Relaxed structures: In0.9375Ga0.0625As/InP on AlAs0.3125Sb0.6875(001)

Each layer is strained to the substrate's lattice, and an alloy is one quasirandom cell.

Bulk In0.9375Ga0.0625As, strained in its (001) plane (In0.9375Ga0.0625As), relaxed in r2SCAN+rVV10:
{"group": "P-4m2", "cell": {"a": 8.498, "c": 12.232}, "sites": [["As", "4j", 0, 0.25, 0.375], ["As", "4j", 0, 0.2511, 0.8726], ["As", "4k", 0.2499, 0.5, 0.125], ["As", "4k", 0.2616, 0.5, 0.6177], ["Ga", "1c", 0.5, 0.5, 0.5], ["In", "1a", 0, 0, 0], ["In", "1b", 0.5, 0.5, 0], ["In", "1d", 0, 0, 0.5], ["In", "2g", 0, 0.5, 0.5], ["In", "2g", 0, 0.5, 0.9994], ["In", "8l", 0.2521, 0.2525, 0.7476]]}

Bulk InP, strained in its (001) plane (InP), relaxed in r2SCAN+rVV10:
{"group": "I-4m2", "cell": {"a": 4.249, "c": 5.741}, "sites": [["In", "2a", 0, 0, 0], ["P", "2d", 0, 0.5, 0.75]]}

A superlattice of the two layers (24 As, 1 Ga, 47 In and 24 P atoms), relaxed in r2SCAN:
96
Lattice="8.498 0 0 0 8.498 0 0 0 35.5747" pbc="T T T"
In 0.003 0.003 0.762
In 4.246 0.003 0.762
In 0.003 4.246 0.762
In 4.246 4.246 0.762
As 2.125 0.013 2.308
As 6.373 0.005 2.292
As 2.125 4.236 2.308
As 6.373 4.244 2.292
In 6.374 2.125 3.836
In 2.125 6.374 3.824
In 6.374 6.374 3.818
In 2.125 2.125 3.872
As 4.27 2.125 5.402
As 8.477 2.125 5.402
As 4.252 6.374 5.355
As 8.495 6.374 5.355
In 4.274 4.271 6.918
In 8.473 4.271 6.918
In 4.274 8.476 6.918
In 8.473 8.476 6.918
As 2.125 0 8.413
As 2.125 4.249 8.413
As 6.374 4.349 8.507
As 6.374 8.398 8.507
In 2.125 2.125 9.941
In 6.374 2.125 9.941
In 2.125 6.374 9.94
Ga 6.374 6.373 9.941
As 4.349 6.374 11.374
As 8.398 6.373 11.374
As -0.001 2.125 11.469
As 4.25 2.125 11.469
In 4.271 4.275 12.964
In 8.476 4.275 12.964
In 4.271 8.473 12.964
In 8.476 8.472 12.964
As 2.125 4.271 14.481
As 6.374 4.254 14.528
As 2.125 8.476 14.481
As 6.374 8.493 14.528
In 2.125 2.125 16.009
In 2.125 6.374 16.048
In 6.374 2.125 16.056
In 6.374 6.374 16.066
As 0.013 2.125 17.573
As 4.236 2.125 17.573
As 0.006 6.373 17.592
As 4.243 6.374 17.592
In 0.005 0.004 19.121
In 4.244 0.004 19.121
In 0.005 4.245 19.121
In 4.244 4.245 19.121
P 2.125 0.002 20.563
P 6.373 0.003 20.553
P 2.125 4.247 20.563
P 6.373 4.246 20.553
In 2.124 2.125 21.999
In 6.373 2.125 21.993
In 2.124 6.373 21.996
In 6.373 6.373 21.988
P 4.25 2.125 23.429
P 8.497 2.125 23.429
P 4.251 6.374 23.426
P 8.496 6.373 23.426
In -0.001 0 24.861
In 4.25 0 24.861
In -0.001 4.249 24.861
In 4.25 4.249 24.861
P 2.124 0 26.294
P 6.373 0 26.296
P 2.124 4.249 26.294
P 6.373 4.249 26.296
In 2.124 2.125 27.728
In 6.373 2.125 27.729
In 2.124 6.373 27.728
In 6.373 6.373 27.729
P 0 2.125 29.162
P 4.249 2.125 29.162
P 0 6.374 29.162
P 4.249 6.373 29.162
In 0 0 30.595
In 4.249 0 30.595
In 0 4.249 30.595
In 4.249 4.249 30.595
P 2.124 0 32.029
P 6.373 0 32.03
P 2.124 4.249 32.029
P 6.373 4.249 32.03
In 2.124 2.125 33.462
In 6.373 2.125 33.464
In 2.124 6.373 33.46
In 6.373 6.373 33.464
P 0.001 2.125 34.896
P 4.248 2.125 34.896
P 0.003 6.373 34.901
P 4.246 6.374 34.901
